Relaxed structures from a DFT study of these cases:
- an O vacancy near the interface of amorphous SiO2 on amorphous InGaZnO4
- an O vacancy with added H near the interface of amorphous SiO2 on amorphous InGaZnO4

They can include metastable forms and reference structures, such as a clean host or a free molecule. Learned potentials proposed many of the starting structures, and made any amorphous part.

A periodic cell (Ga20In20O150Si35Zn20), relaxed in r2SCAN:
245
Lattice="11 0 0 0 11 0 0 0 26.3236" pbc="T T T"
Si 9.316 10.06 0.131
O 4.768 10.279 0.062
O 7.627 9.952 0.223
O 9.775 0.537 0.422
O 6.742 1.876 0.371
O 4.668 3.729 0.544
O 1.562 7.474 0.514
Zn 8.856 2.138 0.604
Zn 0.465 5.782 0.604
Ga 6.286 0.154 0.736
O 2.19 2.51 0.737
O 2.117 10.436 0.808
In 5.417 5.769 0.906
O 9.556 6.017 0.994
O 6.655 7.438 1.151
O 10.01 9.032 1.205
In 8.636 7.555 1.91
Ga 0.931 8.71 1.911
Zn 3.003 3.883 1.993
In 1.902 1.003 2.198
O 9.055 3.222 2.183
O 1.072 4.729 2.209
O 6.053 10.8 2.5
O 4.311 5.399 2.664
Zn 4.62 9.388 2.702
O 2.722 8.459 2.828
Ga 10.697 3.606 2.868
O 10.978 7.458 3.085
O 0.742 10.246 3.137
O 6.011 2.849 3.155
O 0.459 2.011 3.335
O 3.511 10.94 3.33
O 3.143 2.545 3.458
Zn 7.867 2.487 3.483
Zn 3.679 6.994 3.735
O 8.172 8.558 3.669
Ga 5.573 4.519 3.775
O 7.032 5.64 3.892
Zn 0.806 5.896 3.937
Zn 7.413 10.299 3.862
In 5.031 1.224 4.009
O 8.568 0.831 4.239
O 5.15 8.225 4.244
Ga 2.249 9.85 4.157
O 10.375 4.508 4.51
In 10.649 0.612 4.674
In 9.975 8.17 4.779
O 2.445 6.132 4.942
Zn 6.851 7.421 4.859
Ga 2.549 2.213 5.185
O 6.172 10.914 5.274
O 1.753 0.56 5.42
O 4.791 4.595 5.443
In 8.421 4.942 5.356
O 7.309 3.163 5.564
O 2.678 9.009 5.691
O 10.584 9.829 5.75
O 8.608 6.955 5.834
O 4.254 1.906 5.923
Zn 5.039 9.344 5.949
O 0.226 6.967 6.073
O 10.101 1.846 6.341
O 1.86 3.575 6.282
Ga 3.178 4.973 6.288
In 7.921 1.23 6.365
Zn 10.857 3.64 6.365
Ga 1.936 7.516 6.487
Ga 5.655 3.511 6.718
O 6.224 7.971 6.909
O 9.431 4.772 7.285
In 2.024 10.472 7.283
O 3.199 6.449 7.411
Ga 10.034 6.606 7.486
O 4.242 10.153 7.549
O 8.163 10.483 7.478
O 6.154 1.866 7.589
Zn 10.031 9.804 7.609
Ga 4.524 0.972 7.66
O 6.531 4.911 7.708
O 3.987 3.93 7.894
Ga 7.52 8.799 7.932
Zn 5.36 6.627 8.091
O 1.545 8.571 8.103
O 2.748 1.282 8.232
O 9.234 8.092 8.269
Zn 10.348 1.641 8.383
O 8.482 2.243 8.494
Ga 2.394 3.061 8.461
O 0.303 10.966 8.455
Ga 7.94 4.055 8.629
O 0.429 6.099 8.715
O 0.552 3.229 8.777
Ga 6.822 1.506 9.411
In 2.278 7.017 9.401
O 4.373 7.664 9.48
O 5.065 0.726 9.591
O 6.887 9.111 9.647
Ga 10.795 4.682 9.677
Zn 4.876 4.218 9.808
In 4.802 9.644 9.79
O 8.959 4.926 9.918
O 6.61 3.292 10.02
Zn 0.849 9.659 9.974
O 3.143 3.076 10.259
O 6.248 6.02 10.52
O 2.754 10.098 10.505
O 3.45 5.611 10.571
In 3.091 1.107 10.819
O 7.603 0.736 10.899
O 10.336 10.431 10.936
In 8.38 9.727 10.956
O 1.343 8.034 11.065
Ga 7.943 5.871 11.204
O 0.534 5.002 11.34
Ga 4.772 6.79 11.277
O 9.85 2.497 11.493
Zn 2.371 4.294 11.551
O 8.974 7.321 11.669
In 7.789 2.603 11.891
Ga 10.713 0.932 11.997
O 4.785 8.544 12.016
O 1.455 1.579 12.18
O 4.168 0.324 12.384
In 0.175 6.953 12.395
O 7.702 4.622 12.559
In 2.764 9.117 12.645
Zn 10.583 3.882 12.656
O 5.777 2.506 12.799
O 7.576 9.538 12.867
O 4.539 5.772 13.058
O 2.207 6.986 13.383
O 9.962 0.068 13.514
Si 4.966 1.208 13.479
O 2.401 4.285 13.492
Zn 8.501 7.916 13.529
Ga 5.768 9.227 13.559
In 5.976 4.356 13.72
O 10.242 5.536 13.676
O 10.382 8.398 13.752
O 1.387 10.13 13.795
Zn 7.97 0.205 13.915
Si 3.091 5.729 13.899
O 6.038 0.118 14.051
O 8.272 2.126 14.056
In 1.967 2.188 14.237
O 10.889 2.727 14.188
Si 10.864 9.874 14.218
O 6.632 7.675 14.313
O 3.981 1.883 14.533
O 4.092 9.22 14.527
Si 9.507 2.57 15.032
Si 9.766 5.478 15.221
O 8.624 6.633 15.445
O 6.348 5.223 15.468
O 3.428 5.721 15.485
O 9.126 4.046 15.598
Si 6.97 6.685 15.572
O 10.407 10.02 15.786
Si 4.002 9.629 16.11
O 1.709 1.963 16.238
O 0.05 5.736 16.151
O 9.711 1.549 16.265
O 5.376 10.382 16.48
O 2.73 10.52 16.518
O 7.906 10.752 16.479
Si 9.515 0.006 16.702
O 4.373 3.692 16.888
Si 3.596 5.101 16.977
O 6.552 7.376 16.961
O 4.05 8.316 17.055
Si 6.517 0.147 17.273
Si 2.374 0.943 17.253
O 6.234 1.748 17.264
O 2.107 4.922 17.607
Si 0.601 5.514 17.64
Si 5.187 7.472 17.835
Si 4.917 2.52 17.855
O 3.734 1.44 18.014
O 4.484 6.024 17.982
O 9.887 10.748 18.241
O 0.612 6.994 18.305
O 1.336 0.677 18.476
O 10.61 4.551 18.493
O 6.556 10.627 18.812
Si 10.89 0.642 19.157
O 5.715 8.13 19.232
O 10.119 2.061 19.282
O 5.355 3.157 19.29
O 2.64 8.126 19.611
Si 1.21 7.376 19.739
Si 10.37 3.571 19.756
Si 5.896 9.621 19.89
O 4.376 9.999 20.329
O 3.147 3.94 20.44
O 0.212 8.364 20.54
Si 4.741 3.848 20.604
O 1.436 6.014 20.568
O 0.08 10.996 20.62
O 0.68 3.511 20.685
O 9.146 4.105 20.702
O 5.242 5.38 20.823
Si 3.36 8.867 20.866
Si 1.817 4.547 21.094
O 6.744 9.692 21.258
Si 0.606 9.691 21.398
O 2.203 9.64 21.69
O 4.082 7.695 21.75
O 5.077 2.986 21.93
Si 5.018 6.408 22.052
Si 8.871 3.937 22.288
O 6.497 6.92 22.408
O 7.62 2.964 22.544
O 1.941 4.684 22.692
O 6.12 0.79 22.843
O 10.904 9.682 22.835
Si 6.8 10.32 22.769
O 8.915 7.983 22.856
Si 6.164 2.391 22.959
O 10.216 3.419 23.014
O 8.545 5.365 23.048
O 8.389 10.554 23.066
Si 7.854 6.841 23.233
O 4.383 5.552 23.305
Si 9.456 9.407 23.443
Si 2.94 5.051 23.891
O 6.141 9.342 23.852
O 5.79 2.862 24.473
Si 10.608 3.423 24.591
O 2.379 6.343 24.709
O 0.775 2.334 24.835
O 2.998 3.694 24.792
O 7.571 6.891 24.838
O 9.651 9.356 25.035
O 3.03 0.921 25.136
O 2.849 9.078 25.077
O 10.938 4.914 25.19
O 9.171 3.147 25.331
Si 2.284 2.366 25.442
In 8.729 5.246 25.629
Si 2.765 7.565 25.705
In 6.202 8.437 25.655
Si 3.17 10.466 25.899
Si 5.965 3.191 26.051
O 4.318 7.264 26.185
O 6.897 4.526 26.281
